Relaxed structures from a DFT study of F on Te's site at the coherent twin boundary on (111) in CdTe (F-43m)

They can include metastable forms and reference structures, such as a clean host or a free molecule. Learned potentials proposed many of the starting structures, and made any amorphous part.

A guest at one site (Cd120FTe119, charge +1), relaxed in r2SCAN:
240
Lattice="13.9106 -8.0313 0 0 16.0625 0 0 0 37.8799" pbc="T T T"
Te 6.963 -4.002 2.844
Te 11.6 -4.028 2.844
Te 4.637 -0.067 2.793
Te 9.293 -0.01 2.807
Te 2.261 4.049 2.793
Te 7.013 4.049 2.792
Te 11.585 4.003 2.844
Te 0.016 8.031 2.844
Te 9.259 8.031 2.844
Te 13.892 8.02 2.807
Te 4.637 8.054 2.807
Te 2.311 12.061 2.844
Cd 4.637 2.677 3.076
Cd 9.274 -5.354 3.799
Cd 13.895 -5.396 3.791
Cd 7 -1.331 3.791
Cd 11.609 -1.348 3.771
Cd 9.29 2.635 3.791
Cd 2.348 6.728 3.79
Cd 6.927 6.728 3.79
Cd 11.576 6.684 3.771
Cd 0 10.709 3.799
Cd 4.637 10.728 3.772
Cd 2.274 14.732 3.792
Te 9.274 -5.354 6.639
Te 11.563 -1.321 6.608
Te 2.4 -1.203 6.626
Te 6.875 -1.203 6.625
Te 0.157 2.681 6.625
Te 9.117 2.681 6.626
Te 2.394 6.556 6.625
Te 6.88 6.556 6.625
Te 11.621 6.71 6.608
Te 0 10.709 6.639
Te 4.637 10.676 6.608
F 4.637 2.678 7.346
Cd 11.668 -6.658 7.553
Cd 13.883 -2.661 7.551
Cd 9.207 -2.628 7.553
Cd 11.517 1.373 7.553
Cd 9.302 5.37 7.552
Cd 2.327 9.289 7.552
Cd 6.947 9.289 7.552
Cd 0.066 13.434 7.552
Cd 4.638 13.355 7.551
Cd 2.557 1.477 7.654
Cd 6.717 1.478 7.654
Cd 4.637 5.082 7.655
Te 11.608 -6.681 10.391
Te 9.256 -2.669 10.391
Te 13.893 -2.666 10.391
Te 11.576 1.35 10.391
Te 9.293 5.365 10.391
Te 2.317 9.351 10.39
Te 6.958 9.35 10.39
Te 0.018 13.393 10.39
Te 4.637 13.364 10.391
Te 2.364 1.365 10.452
Te 6.911 1.365 10.453
Te 4.637 5.301 10.453
Cd 9.274 -5.354 11.337
Cd 0 10.708 11.337
Cd 2.337 -1.349 11.357
Cd 6.938 -1.349 11.357
Cd 11.572 -1.327 11.352
Cd 0 2.698 11.357
Cd 9.274 2.698 11.357
Cd 2.301 6.683 11.357
Cd 6.973 6.683 11.356
Cd 11.613 6.705 11.352
Cd 4.637 10.686 11.352
Cd 4.638 2.675 11.519
Te 9.274 -5.354 14.17
Te 2.32 -1.337 14.187
Te 6.954 -1.337 14.187
Te 11.589 -1.336 14.181
Te 0.003 2.678 14.187
Te 9.271 2.678 14.187
Te 2.319 6.69 14.187
Te 6.955 6.69 14.187
Te 11.596 6.695 14.181
Te 0 10.708 14.171
Te 4.637 10.705 14.181
Te 4.637 2.677 14.309
Cd 11.589 -4.015 15.133
Cd 0 0 15.144
Cd 9.274 0 15.145
Cd 13.909 0.003 15.134
Cd 11.596 4.016 15.134
Cd 4.637 8.031 15.144
Cd 9.276 8.034 15.134
Cd 2.317 12.044 15.134
Cd 6.957 12.044 15.134
Cd 4.637 -0.029 15.179
Cd 2.294 4.03 15.178
Cd 6.98 4.03 15.179
Te 11.59 -4.015 17.968
Te 0.001 0 17.975
Te 4.637 -0.01 18.004
Te 9.273 0 17.976
Te 13.908 0.001 17.968
Te 2.31 4.02 18.004
Te 6.964 4.02 18.005
Te 11.595 4.017 17.968
Te 4.637 8.03 17.976
Te 9.276 8.032 17.968
Te 2.318 12.044 17.968
Te 6.955 12.044 17.968
Cd 11.592 -6.69 18.923
Cd 9.271 -2.679 18.923
Cd 13.898 -2.67 18.936
Cd 2.316 1.337 18.936
Cd 6.958 1.336 18.936
Cd 11.592 1.341 18.923
Cd 4.637 5.357 18.936
Cd 9.287 5.361 18.936
Cd 2.316 9.368 18.923
Cd 6.958 9.368 18.923
Cd 0.002 13.384 18.923
Cd 4.637 13.37 18.936
Te 11.592 -6.692 21.759
Te 9.272 -2.678 21.759
Te 13.905 -2.674 21.769
Te 2.317 1.338 21.771
Te 6.956 1.338 21.771
Te 11.592 1.34 21.759
Te 4.637 5.355 21.771
Te 9.279 5.357 21.769
Te 2.317 9.368 21.759
Te 6.956 9.368 21.76
Te 0.001 13.385 21.759
Te 4.637 13.379 21.769
Cd 9.274 -5.355 22.708
Cd 13.908 -5.353 22.711
Cd 6.955 -1.342 22.711
Cd 11.586 -1.336 22.712
Cd 4.637 2.677 22.715
Cd 9.276 2.678 22.711
Cd 2.316 6.693 22.711
Cd 6.958 6.693 22.711
Cd 11.598 6.696 22.712
Cd 0 10.708 22.708
Cd 4.637 10.701 22.712
Cd 2.319 14.721 22.711
Te 9.274 -5.355 25.547
Te 2.319 -1.34 25.55
Te 6.955 -1.34 25.55
Te -0.001 2.678 25.55
Te 9.275 2.678 25.55
Te 2.317 6.693 25.55
Te 6.957 6.693 25.55
Te 0 10.708 25.547
Te 11.59 -1.338 25.55
Te 4.637 2.677 25.554
Te 11.595 6.694 25.55
Te 4.637 10.705 25.55
Cd 11.591 -4.015 26.496
Cd 0.002 0.001 26.496
Cd 4.637 -0.002 26.497
Cd 9.271 0.001 26.496
Cd 2.317 4.016 26.497
Cd 6.956 4.016 26.497
Cd 11.593 4.016 26.496
Cd -0.001 8.031 26.496
Cd 4.637 8.028 26.496
Cd 9.275 8.031 26.496
Cd 2.318 12.045 26.495
Cd 6.955 12.045 26.496
Te 6.955 -4.017 29.344
Te 11.592 -4.015 29.344
Te 0.003 0.001 29.344
Te 4.637 -0.002 29.346
Te 9.272 0.001 29.344
Te 2.317 4.016 29.346
Te 6.957 4.016 29.346
Te 11.593 4.016 29.344
Te -0.001 8.031 29.344
Te 4.637 8.028 29.344
Te 9.275 8.031 29.344
Te 2.319 12.046 29.344
Cd 9.274 -5.354 30.282
Cd 2.319 -1.34 30.284
Cd 6.956 -1.34 30.285
Cd 11.59 -1.337 30.281
Cd -0.001 2.678 30.285
Cd 4.637 2.677 30.278
Cd 9.275 2.678 30.284
Cd 2.318 6.694 30.285
Cd 6.957 6.693 30.284
Cd 11.595 6.694 30.28
Cd 0 10.708 30.282
Cd 4.637 10.705 30.281
Te 9.273 -5.354 33.128
Te 13.908 -5.353 33.132
Te 6.956 -1.341 33.132
Te 11.585 -1.334 33.127
Te 4.636 2.677 33.126
Te 9.276 2.678 33.131
Te 2.316 6.695 33.132
Te 6.957 6.695 33.131
Te 11.599 6.697 33.127
Te 0 10.708 33.128
Te 4.636 10.701 33.127
Te 2.317 14.722 33.131
Cd 11.589 -6.691 34.07
Cd 9.274 -2.68 34.07
Cd 13.903 -2.673 34.054
Cd 2.318 1.339 34.057
Cd 6.955 1.339 34.057
Cd 11.595 1.34 34.07
Cd 4.637 5.355 34.057
Cd 9.28 5.358 34.053
Cd 2.315 9.372 34.07
Cd 6.958 9.372 34.07
Cd -0.001 13.382 34.07
Cd 4.637 13.378 34.054
Te 9.278 -2.682 36.921
Te 13.887 -2.663 36.906
Te 2.319 1.34 36.91
Te 6.955 1.34 36.91
Te 11.599 1.339 36.921
Te 13.907 5.349 36.921
Te 4.637 5.354 36.91
Te 9.297 5.368 36.905
Te 2.315 9.377 36.921
Te 6.958 9.377 36.921
Te 11.585 9.37 36.921
Te 4.637 13.359 36.906
Cd 4.637 -0.031 37.8
Cd 9.277 -0.001 37.835
Cd 2.291 4.032 37.8
Cd 6.983 4.032 37.8
Cd 4.637 8.036 37.834
Cd 13.907 8.03 37.835
Cd 6.963 -4.012 37.872
Cd 11.591 -4.023 37.872
Cd 11.593 4.008 37.872
Cd 0.007 8.037 37.872
Cd 9.267 8.037 37.872
Cd 2.311 12.051 37.872

A guest at one site (Cd120FTe119, charge +1), relaxed in r2SCAN:
240
Lattice="13.9106 -8.0313 0 0 16.0625 0 0 0 37.8799" pbc="T T T"
Cd 6.965 4.021 0.002
Cd 4.664 0.066 0.089
Cd 2.389 4.006 0.089
Te 6.983 -3.992 2.831
Te 11.638 -4.003 2.832
Te 0.01 0.005 2.809
Te 9.298 0.003 2.831
Te 11.656 4.034 2.813
Te 0.035 8.043 2.831
Te 4.652 8.05 2.831
Te 9.322 8.077 2.812
Te 2.353 12.079 2.832
Te 7.026 4.056 2.87
Te 4.67 0.12 2.975
Te 2.44 3.984 2.975
Cd 2.333 -1.299 3.734
Cd 0.042 2.669 3.734
Cd 9.358 2.687 3.729
Cd 7.006 6.759 3.729
Cd 9.309 -5.319 3.777
Cd 6.977 -1.332 3.778
Cd 11.624 -1.323 3.762
Cd 2.335 6.707 3.777
Cd 11.605 6.7 3.772
Cd 0.049 10.72 3.778
Cd 4.667 10.728 3.762
Cd 4.81 2.776 4.023
F 5.242 3.025 6.384
Te 9.196 -5.308 6.618
Te 13.837 -5.329 6.594
Te 11.58 -1.362 6.605
Te 6.873 -1.201 6.617
Te 9.278 2.723 6.568
Te 2.397 6.552 6.617
Te 6.999 6.672 6.568
Te 11.634 6.717 6.612
Te 0.002 10.616 6.618
Te 4.612 10.709 6.605
Te 2.304 14.646 6.594
Cd 6.859 1.559 7.4
Cd 4.78 5.162 7.401
Cd 13.907 -2.657 7.607
Cd 9.205 -2.603 7.563
Cd 11.551 1.302 7.571
Cd 13.891 5.253 7.568
Cd 9.33 5.385 7.555
Cd 2.35 9.272 7.564
Cd 6.903 9.351 7.571
Cd 11.496 9.403 7.568
Cd 4.654 13.372 7.607
Cd 1.716 0.989 7.817
Te 6.867 1.364 10.257
Te 4.615 5.264 10.258
Te 9.225 -2.681 10.398
Te 13.871 -2.699 10.429
Te 11.54 1.319 10.403
Te 9.252 5.341 10.385
Te 13.873 5.318 10.406
Te 2.291 9.329 10.398
Te 6.913 9.333 10.403
Te 11.543 9.354 10.406
Te 4.598 13.361 10.428
Te 2.269 1.31 10.502
Cd 6.912 -1.309 11.309
Cd 9.199 2.657 11.308
Cd 2.322 6.64 11.31
Cd 6.901 6.637 11.308
Cd 13.831 -5.365 11.408
Cd 11.543 -1.351 11.37
Cd 13.874 2.635 11.358
Cd 4.642 2.679 11.396
Cd 11.561 6.674 11.369
Cd 4.602 10.672 11.37
Cd 9.22 10.697 11.358
Cd 2.27 14.66 11.408
Te 6.926 -1.329 14.148
Te 9.224 2.654 14.146
Te 2.312 6.663 14.149
Te 6.91 6.662 14.146
Te 13.865 -5.374 14.227
Te 11.561 -1.359 14.197
Te 13.877 2.647 14.187
Te 4.597 2.654 14.202
Te 11.555 6.671 14.194
Te 4.603 10.691 14.197
Te 9.231 10.695 14.187
Te 2.279 14.694 14.226
Cd 9.243 -0.01 15.142
Cd 13.9 -0.036 15.126
Cd 6.928 4 15.141
Cd 11.546 3.983 15.125
Cd 4.613 8.01 15.142
Cd 9.222 8.008 15.124
Cd 6.918 12.056 15.126
Cd 11.541 -4.031 15.164
Cd 4.61 -0.031 15.152
Cd 2.278 4.008 15.153
Cd 13.866 8.006 15.169
Cd 2.279 12.01 15.164
Te 11.562 -4.028 17.992
Te 4.614 -0.013 17.982
Te 9.249 -0.01 17.973
Te 13.894 -0.021 17.963
Te 2.295 4.003 17.982
Te 6.932 4.003 17.971
Te 11.562 3.997 17.961
Te 4.616 8.016 17.973
Te 9.242 8.016 17.961
Te 13.881 8.014 17.997
Te 2.292 12.027 17.993
Te 6.928 12.044 17.963
Cd 9.242 -2.685 18.935
Cd 13.886 -2.691 18.937
Cd 2.294 1.325 18.935
Cd 6.934 1.328 18.933
Cd 11.576 1.321 18.921
Cd 4.616 5.342 18.933
Cd 9.251 5.342 18.928
Cd 13.877 5.331 18.934
Cd 2.296 9.347 18.936
Cd 6.932 9.366 18.921
Cd 11.555 9.353 18.934
Cd 4.612 13.372 18.937
Te 9.256 -2.682 21.77
Te 13.896 -2.685 21.772
Te 2.304 1.331 21.771
Te 6.941 1.332 21.768
Te 11.58 1.329 21.759
Te 4.624 5.346 21.768
Te 9.259 5.347 21.764
Te 13.893 5.343 21.77
Te 2.304 9.358 21.771
Te 6.941 9.365 21.759
Te 11.573 9.361 21.77
Te 4.622 13.378 21.772
Cd 13.894 -5.364 22.718
Cd 6.94 -1.343 22.723
Cd 11.577 -1.345 22.718
Cd 4.623 2.67 22.721
Cd 9.263 2.669 22.715
Cd 13.896 2.666 22.721
Cd 2.306 6.683 22.723
Cd 6.942 6.689 22.715
Cd 11.577 6.685 22.721
Cd 4.624 10.699 22.718
Cd 9.256 10.703 22.721
Cd 2.301 14.715 22.718
Te 13.906 -5.357 25.559
Te 6.952 -1.337 25.562
Te 11.587 -1.34 25.558
Te 4.633 2.676 25.56
Te 9.269 2.673 25.556
Te 13.906 2.674 25.56
Te 2.317 6.691 25.562
Te 6.949 6.692 25.556
Te 11.587 6.691 25.56
Te 4.632 10.706 25.558
Te 9.268 10.708 25.56
Te 2.313 14.723 25.559
Cd 11.589 -4.017 26.509
Cd 4.632 -0.001 26.51
Cd 9.271 -0.001 26.517
Cd 13.907 -0.004 26.509
Cd 2.314 4.013 26.51
Cd 6.953 4.015 26.508
Cd 11.586 4.013 26.507
Cd 4.634 8.032 26.517
Cd 9.268 8.029 26.507
Cd 13.906 8.03 26.514
Cd 2.315 12.046 26.509
Cd 6.949 12.047 26.509
Te 6.96 -4.008 29.358
Te 11.602 -4.014 29.358
Te 0.006 0.004 29.363
Te 4.645 0.006 29.36
Te 9.286 0 29.367
Te 2.327 4.02 29.36
Te 6.962 4.02 29.358
Te 11.595 4.017 29.355
Te 0.008 8.032 29.358
Te 4.643 8.043 29.367
Te 9.276 8.034 29.355
Te 2.325 12.055 29.358
Cd 9.279 -5.35 30.291
Cd 2.328 -1.331 30.306
Cd 6.962 -1.333 30.306
Cd 11.607 -1.34 30.311
Cd 0.011 2.682 30.305
Cd 4.645 2.682 30.304
Cd 9.278 2.679 30.305
Cd 2.327 6.696 30.305
Cd 6.959 6.696 30.305
Cd 11.595 6.694 30.296
Cd 0.006 10.712 30.291
Cd 4.643 10.723 30.311
Te 9.287 -5.345 33.136
Te 11.599 6.697 33.142
Te 0.014 10.716 33.136
Te 2.339 -1.321 33.154
Te 6.974 -1.328 33.154
Te 11.629 -1.342 33.16
Te 0.025 2.686 33.154
Te 4.656 2.688 33.153
Te 9.287 2.682 33.153
Te 2.337 6.704 33.154
Te 6.966 6.702 33.153
Te 4.652 10.743 33.16
Cd 11.608 -6.684 34.063
Cd 9.297 -2.669 34.077
Cd 4.654 -2.644 34.124
Cd 6.968 1.346 34.097
Cd 11.611 1.342 34.077
Cd 2.343 1.353 34.103
Cd 0.037 5.353 34.123
Cd 4.65 5.362 34.097
Cd 9.283 5.36 34.092
Cd 2.337 9.387 34.076
Cd 6.967 9.385 34.077
Cd 0.015 13.395 34.064
Te 11.616 -6.675 36.911
Te 9.308 -2.668 36.926
Te 11.624 1.343 36.926
Te 9.287 5.361 36.945
Te 2.343 9.394 36.926
Te 6.975 9.395 36.926
Te 0.027 13.397 36.911
Te 4.662 -2.61 36.981
Te 6.979 1.349 36.953
Te 2.352 1.357 36.962
Te 0.071 5.342 36.981
Te 4.658 5.369 36.953
Cd 0.017 0.01 37.838
Cd 11.623 4.026 37.843
Cd 9.298 8.052 37.842
Cd 6.98 -3.99 37.859
Cd 11.626 -4.003 37.861
Cd 9.308 0.006 37.864
Cd 0.035 8.039 37.859
Cd 4.659 8.057 37.864
Cd 2.347 12.07 37.861

A guest at one site (Cd120FTe119, charge +1), relaxed in r2SCAN:
240
Lattice="13.9106 -8.0313 0 0 16.0625 0 0 0 37.8799" pbc="T T T"
Cd 4.637 0.088 0.096
Te 13.902 -8.024 2.812
Te 6.944 -3.966 2.824
Te 11.591 -3.985 2.815
Te 9.282 0.007 2.813
Te 13.89 0.057 2.798
Te 11.593 4.047 2.815
Te 4.637 8.06 2.827
Te 9.295 8.089 2.798
Te 2.33 12.096 2.824
Te 2.304 4.064 2.854
Te 6.969 4.065 2.854
Te 4.637 0.186 2.974
Cd 13.901 -5.351 3.706
Cd 2.334 -1.283 3.724
Cd 6.94 -1.283 3.724
Cd 9.283 2.68 3.706
Cd 2.282 6.758 3.733
Cd 6.992 6.758 3.733
Cd 9.267 -5.305 3.753
Cd 11.609 -1.316 3.764
Cd 11.575 6.716 3.764
Cd 4.637 10.736 3.755
Cd 0.007 10.757 3.753
Cd 4.637 2.904 3.939
F 4.636 3.424 6.089
Te 13.856 -5.322 6.572
Te 6.937 -1.403 6.592
Te 11.571 -1.352 6.609
Te 9.328 2.71 6.572
Te 2.292 6.664 6.572
Te 6.982 6.664 6.572
Te 11.613 6.68 6.608
Te 0.032 10.672 6.597
Te 4.637 10.703 6.603
Te 9.242 10.671 6.597
Te 2.337 14.66 6.592
Cd 4.637 5.269 7.298
Cd 9.279 -2.736 7.567
Cd 13.891 -2.654 7.598
Cd 11.631 1.326 7.559
Cd 13.906 5.295 7.567
Cd 9.293 5.378 7.598
Cd 2.351 9.33 7.57
Cd 6.923 9.33 7.57
Cd 11.553 9.357 7.559
Cd 4.637 13.337 7.654
Cd 1.787 1.038 7.771
Cd 7.487 1.038 7.771
Te 4.637 5.277 10.191
Te 9.278 -2.717 10.407
Te 13.908 -2.711 10.42
Te 11.598 1.304 10.4
Te 9.276 5.32 10.42
Te 13.906 5.315 10.406
Te 2.326 9.324 10.404
Te 6.947 9.324 10.404
Te 11.586 9.336 10.4
Te 2.307 1.3 10.475
Te 6.967 1.299 10.475
Te 4.637 13.352 10.465
Cd 4.637 2.715 11.35
Cd 2.365 6.625 11.301
Cd 6.908 6.625 11.3
Cd 13.871 -5.376 11.399
Cd 6.975 -1.404 11.413
Cd 11.589 -1.367 11.374
Cd 9.313 2.655 11.399
Cd 11.595 6.664 11.374
Cd 0.01 10.665 11.367
Cd 4.637 10.654 11.381
Cd 9.263 10.665 11.367
Cd 2.299 14.658 11.413
Te 2.34 6.651 14.141
Te 6.934 6.651 14.141
Te 13.904 -5.382 14.218
Te 6.965 -1.37 14.23
Te 11.596 -1.369 14.2
Te 4.637 2.647 14.169
Te 9.281 2.65 14.218
Te 11.589 6.662 14.2
Te 0.006 10.674 14.195
Te 4.637 10.676 14.208
Te 9.269 10.674 14.195
Te 2.309 14.693 14.229
Cd 2.321 3.995 15.144
Cd 6.953 3.995 15.143
Cd 0.025 7.988 15.127
Cd 4.637 7.993 15.146
Cd 9.249 7.987 15.127
Cd 11.579 -4.044 15.163
Cd 4.637 -0.029 15.151
Cd 9.289 -0.028 15.173
Cd 11.606 3.987 15.163
Cd 13.895 8.004 15.172
Cd 2.318 12.007 15.168
Cd 6.956 12.007 15.168
Te 11.588 -4.035 17.991
Te 4.637 -0.011 17.982
Te 9.279 -0.017 17.999
Te 2.321 3.998 17.974
Te 6.953 3.998 17.973
Te 11.596 3.997 17.991
Te 0.01 8.007 17.964
Te 4.637 8.009 17.976
Te 9.264 8.007 17.963
Te 13.905 8.014 17.999
Te 2.319 12.027 17.995
Te 6.955 12.027 17.995
Cd 9.273 -2.695 18.947
Cd 2.317 1.325 18.937
Cd 6.957 1.325 18.937
Cd 11.608 1.316 18.934
Cd 0.002 5.336 18.932
Cd 4.637 5.336 18.936
Cd 9.272 5.336 18.932
Cd 2.32 9.346 18.937
Cd 6.954 9.346 18.937
Cd 11.576 9.348 18.934
Cd 0.001 13.367 18.947
Cd 4.637 13.374 18.938
Te 9.274 -2.683 21.779
Te 2.318 1.334 21.771
Te 6.956 1.334 21.77
Te 11.598 1.331 21.769
Te 0.002 5.347 21.767
Te 4.637 5.347 21.769
Te 9.272 5.347 21.767
Te 2.32 9.361 21.77
Te 6.954 9.361 21.77
Te 11.586 9.362 21.769
Te 0 13.379 21.779
Te 4.637 13.382 21.772
Cd 13.907 -5.361 22.716
Cd 6.955 -1.341 22.723
Cd 11.595 -1.345 22.721
Cd 4.637 2.672 22.721
Cd 9.278 2.67 22.716
Cd 2.319 6.685 22.721
Cd 6.955 6.685 22.721
Cd 11.589 6.687 22.721
Cd 0.003 10.702 22.724
Cd 4.637 10.704 22.717
Cd 9.271 10.701 22.724
Cd 2.319 14.721 22.723
Te 9.272 -5.349 25.56
Te 2.319 -1.332 25.56
Te 6.955 -1.332 25.56
Te 11.593 -1.334 25.558
Te 0 2.681 25.554
Te 4.637 2.682 25.558
Te 9.274 2.681 25.554
Te 2.321 6.698 25.558
Te 6.953 6.698 25.558
Te 11.591 6.698 25.558
Te 0.002 10.714 25.56
Te 4.637 10.714 25.556
Cd 6.953 -4.008 26.508
Cd 11.593 -4.011 26.506
Cd -0.001 0.006 26.509
Cd 4.637 0.007 26.51
Cd 9.274 0.006 26.509
Cd 2.318 4.021 26.506
Cd 6.956 4.021 26.506
Cd 11.591 4.02 26.506
Cd 0.001 8.036 26.506
Cd 4.637 8.04 26.512
Cd 9.272 8.036 26.506
Cd 2.32 12.054 26.508
Te 6.955 -3.997 29.355
Te 11.596 -4.003 29.352
Te 0.001 0.014 29.356
Te 4.637 0.017 29.356
Te 9.274 0.014 29.356
Te 2.321 4.033 29.353
Te 6.954 4.033 29.353
Te 11.589 4.028 29.352
Te 0.002 8.045 29.352
Te 9.273 8.045 29.352
Te 4.638 8.057 29.36
Te 2.32 12.065 29.355
Cd 9.274 -5.338 30.288
Cd 2.321 -1.321 30.3
Cd 6.954 -1.321 30.3
Cd 11.595 -1.325 30.292
Cd 0.005 2.692 30.296
Cd 4.638 2.694 30.297
Cd 9.27 2.692 30.296
Cd 2.322 6.71 30.295
Cd 6.954 6.71 30.295
Cd 11.591 6.706 30.292
Cd 0 10.724 30.288
Cd 4.637 10.735 30.309
Te 9.273 -5.331 33.132
Te 2.319 -1.311 33.146
Te 6.954 -1.312 33.146
Te 11.597 -1.319 33.136
Te 0.009 2.7 33.141
Te 4.637 2.703 33.144
Te 9.264 2.7 33.141
Te 2.321 6.721 33.14
Te 6.952 6.721 33.14
Te 11.586 6.713 33.136
Te 0 10.731 33.131
Te 4.637 10.759 33.155
Cd 11.595 -6.668 34.059
Cd 9.276 -2.654 34.066
Cd 4.637 -2.627 34.119
Cd 2.325 1.362 34.09
Cd 6.948 1.362 34.09
Cd 11.589 1.363 34.059
Cd 0.006 5.377 34.078
Cd 4.637 5.381 34.08
Cd 9.267 5.377 34.078
Cd 13.908 5.377 34.065
Cd 2.322 9.401 34.07
Cd 6.951 9.401 34.07
Te 11.596 -6.66 36.907
Te 9.273 -2.652 36.913
Te 2.325 1.369 36.944
Te 6.949 1.369 36.944
Te 11.588 1.371 36.906
Te 0.012 5.381 36.928
Te 4.637 5.388 36.93
Te 9.262 5.381 36.927
Te 2.323 9.41 36.919
Te 6.951 9.41 36.919
Te 0 13.411 36.913
Te 4.637 -2.587 36.975
Cd 13.906 -8.007 37.839
Cd 11.594 -3.984 37.843
Cd 9.278 0.025 37.839
Cd 13.909 0.036 37.83
Cd 11.59 4.047 37.843
Cd 9.275 8.068 37.83
Cd 6.947 -3.976 37.851
Cd 2.33 4.043 37.875
Cd 6.944 4.043 37.875
Cd 4.637 8.068 37.859
Cd 2.326 12.087 37.851
